Relaxed structures from a DFT study of a free-standing (210) film of 5 cation layers cut from rock salt (Fm-3m) MgO; bare

They can include metastable forms, forms that only their symmetry keeps from distorting, and reference structures, such as a clean host or a free molecule. Many lattices were held, and may come from another functional. Learned potentials proposed many of the starting structures, and made any amorphous part.

A film (5 Mg and 5 O atoms), relaxed in r2SCAN+rVV10:
10
Lattice="4.1869 0 0 2.0934 4.6811 0 0 0 17.8" pbc="T T F"
O 4.197 1.84 7.023
Mg 2.103 1.788 7.105
O 2.104 0.054 7.984
Mg 4.197 0.122 8.006
O 2.103 2.891 8.901
Mg 4.197 2.891 8.9
Mg 2.103 0.98 9.795
O 4.197 1.047 9.816
Mg 2.103 3.995 10.696
O 4.197 3.942 10.777
